Relaxed structures: Pmmn Ag3Sn(100) on Fd-3m MgRh2O4(111)

2 cells of Ag3Sn(100) on 2 of MgRh2O4(111), with [010] along [1-10]; the film is strained by +1.1% and +0.1% in the plane and −0.4% along its normal. The learned potential PET-MAD placed the film on the substrate, for up to three pairs of terminations. DFT then relaxed up to 6 Å on each side of the interface, with the rest of the substrate held and the rest of the film rigid, and the same atoms of each slab alone.

The interface (30 Ag, 20 Mg, 80 O, 40 Rh and 10 Sn atoms), relaxed in r2SCAN+rVV10:
180
Lattice="-3.0145 5.2213 0 -9.0435 -5.2213 0 0 0 50.4" pbc="T T F"
Rh -9.069 1.723 7.298
Mg -6.007 0.012 8.343
Mg -0.046 -0.027 8.354
O -7.408 -4.278 8.578
O -6.039 -1.905 8.552
O -7.681 0.941 8.552
O -9.046 -1.744 8.764
O -4.447 0.912 8.765
O -1.597 0.927 8.76
O -3.009 3.373 8.763
O -6.027 3.478 8.782
Rh -7.544 -2.613 9.781
Rh -9.047 -0.006 9.778
Rh -3.012 0.007 9.793
Rh -7.536 2.609 9.776
Rh -4.514 2.606 9.795
Rh -1.516 2.603 9.792
O -9.051 1.735 10.905
O -3.011 1.739 10.926
O -9.008 -3.344 10.981
O -4.428 -0.971 10.975
O -10.413 -0.909 10.98
O -7.657 -0.939 10.952
O -6.07 1.869 10.976
O -4.632 4.286 10.995
Mg -3.017 5.219 11.649
Mg -6.025 0.002 11.66
Rh -9.043 -1.741 12.256
Rh -6.028 3.48 12.252
Mg -6.029 -3.481 12.877
Mg -3.015 1.74 12.877
O -10.436 -2.544 13.54
O -7.652 -2.544 13.54
O -4.407 -2.544 13.54
O -9.043 -0.133 13.54
O -3.015 -0.133 13.54
O -4.637 2.677 13.54
O -6.029 0 13.634
O 0 0 13.634
Rh -9.043 -3.481 14.723
Rh -10.551 -0.87 14.723
Rh -7.536 -0.87 14.723
Rh -4.522 -0.87 14.723
Rh -1.507 -0.87 14.723
Rh -6.029 1.74 14.723
O -9.043 -1.74 15.813
O -3.014 -1.74 15.813
O -7.651 -4.418 15.907
O -6.029 -1.607 15.907
O -7.421 0.804 15.907
O -4.637 0.804 15.907
O -1.392 0.804 15.907
O -3.014 3.614 15.907
Mg -6.029 -3.481 16.569
Mg -3.015 1.74 16.569
Rh -6.029 0 17.185
Rh 0 0 17.185
Mg -9.043 -1.74 17.8
Mg -3.014 -1.74 17.8
O -9.043 -3.614 18.462
O -10.666 -0.804 18.462
O -7.421 -0.804 18.462
O -4.637 -0.804 18.462
O -1.392 -0.804 18.462
O -6.029 1.607 18.462
O -6.029 -3.481 18.556
O -3.015 1.74 18.556
Rh -7.536 -4.351 19.646
Rh -6.029 -1.74 19.646
Rh -7.536 0.87 19.646
Rh -4.522 0.87 19.646
Rh -1.507 0.87 19.646
Rh -3.015 3.481 19.646
O -6.029 0 20.736
O 0 0 20.736
O -7.421 -2.677 20.83
O -4.637 -2.677 20.83
O -9.043 0.133 20.83
O -3.015 0.133 20.83
O -4.407 2.544 20.83
O -1.623 2.544 20.83
Mg -9.043 -1.74 21.492
Mg -3.014 -1.74 21.492
Rh -6.029 -3.481 22.107
Rh -3.015 1.74 22.107
Mg -6.029 0 22.723
Mg 0 0 22.723
O -7.421 -4.285 23.385
O -6.029 -1.873 23.385
O -7.652 0.937 23.385
O -4.407 0.937 23.385
O -1.623 0.937 23.385
O -3.015 3.348 23.385
O -9.043 -1.74 23.479
O -3.014 -1.74 23.479
Rh -7.536 -2.611 24.569
Rh -4.522 -2.611 24.569
Rh -9.043 0 24.569
Rh -3.015 0 24.569
Rh -4.522 2.611 24.569
Rh -1.507 2.611 24.569
O -6.029 -3.481 25.658
O -3.015 1.74 25.658
O -9.043 -3.348 25.752
O -10.436 -0.937 25.752
O -7.652 -0.937 25.752
O -4.407 -0.937 25.752
O -1.623 -0.937 25.752
O -6.029 1.874 25.752
Mg -6.027 0 26.445
Mg -3.017 5.219 26.394
Rh -9.029 -1.73 27.019
Rh -6.038 3.468 27.047
Mg -6.009 -3.466 27.628
Mg -3.026 1.72 27.637
O -10.43 -2.553 28.276
O -7.633 -2.511 28.289
O -3.007 -0.155 28.331
O -9.003 -0.119 28.3
O -4.654 2.661 28.321
O -5.985 -0.006 28.449
O -7.41 2.652 28.354
O -3.026 5.202 28.374
Rh -9.027 -3.468 29.444
Rh -10.518 -0.881 29.44
Rh -4.504 4.337 29.483
Rh -7.502 -0.872 29.558
Rh -4.511 -0.879 29.554
Rh -5.996 1.702 29.569
O -9.04 -1.75 30.527
O -6.024 -1.672 30.608
O -10.672 0.788 30.575
O -4.526 0.831 30.589
O -6.004 3.456 30.607
O -2.964 3.644 30.637
O -7.363 0.767 30.74
O -1.308 0.786 30.654
Mg -9.021 1.676 30.982
Mg -2.927 1.758 31.119
Sn -11.951 0.012 32.064
Sn -6.274 3.295 32.771
Ag -6.185 -1.568 33.003
Ag -4.699 0.712 33.066
Rh -7.442 0.962 33.086
Ag -9.06 -1.519 33.169
Ag -7.109 -4.054 33.653
Ag -2.041 0.551 33.708
Ag -3.489 3.114 33.704
Sn -6.518 -0.032 35.413
Ag -5.078 -2.762 35.525
Ag -7.964 -2.617 35.799
Ag -0.364 -0.162 35.826
Ag -5.107 2.517 35.842
Sn -1.823 2.46 35.794
Ag -9.422 -0.17 35.865
Ag -3.606 -0.149 35.859
Sn -7.963 -4.44 38.158
Ag -9.462 -1.827 38.158
Ag -6.486 -1.845 38.159
Sn -3.441 -1.83 38.158
Ag -7.993 0.767 38.158
Ag -4.941 0.783 38.158
Ag -1.964 0.766 38.159
Ag -3.471 3.378 38.158
Ag -4.947 -2.693 40.537
Ag -9.515 -0.062 40.549
Sn -6.501 -0.109 40.535
Ag -0.425 -0.082 40.537
Ag -4.993 2.549 40.549
Sn -1.979 2.502 40.535
Ag -7.964 -2.748 40.55
Ag -3.442 -0.137 40.55
Ag -6.46 -1.862 42.867
Ag -9.443 -1.81 42.882
Ag -1.938 0.749 42.867
Ag -7.992 0.8 42.868
Ag -4.922 0.801 42.882
Ag -3.47 3.41 42.868
Sn -7.953 -4.43 43.133
Sn -3.431 -1.82 43.133

The strained slab of Pmmn Ag3Sn(100) alone (30 Ag and 10 Sn atoms), relaxed in r2SCAN+rVV10:
40
Lattice="-3.0145 5.2213 0 -9.0435 -5.2213 0 0 0 23.04" pbc="T T F"
Sn -7.954 -4.466 6.631
Sn -3.432 -1.856 6.632
Ag -6.454 -1.887 6.762
Ag -9.42 -1.83 6.764
Ag -1.93 0.724 6.762
Ag -7.982 0.766 6.762
Ag -4.897 0.778 6.764
Ag -3.461 3.374 6.762
Ag -7.951 -2.767 9.128
Ag -4.95 -2.732 9.134
Ag -3.428 -0.156 9.128
Ag -9.493 -0.094 9.128
Sn -6.479 -0.134 9.101
Ag -0.428 -0.123 9.133
Ag -4.971 2.516 9.129
Sn -1.956 2.476 9.101
Sn -7.953 -4.469 11.519
Ag -9.452 -1.856 11.519
Ag -6.476 -1.873 11.519
Sn -3.431 -1.858 11.519
Ag -7.983 0.739 11.519
Ag -1.954 0.738 11.519
Ag -4.93 0.755 11.519
Ag -3.461 3.349 11.519
Ag -7.954 -2.776 13.911
Ag -4.936 -2.721 13.898
Ag -3.432 -0.166 13.911
Ag -9.505 -0.09 13.909
Sn -6.491 -0.137 13.896
Ag -0.415 -0.111 13.898
Ag -4.983 2.521 13.909
Sn -1.969 2.473 13.896
Ag -6.449 -1.89 16.228
Ag -9.433 -1.838 16.242
Ag -1.927 0.721 16.228
Ag -7.982 0.771 16.228
Ag -4.911 0.773 16.242
Ag -3.46 3.382 16.228
Sn -7.943 -4.459 16.494
Sn -3.421 -1.848 16.494
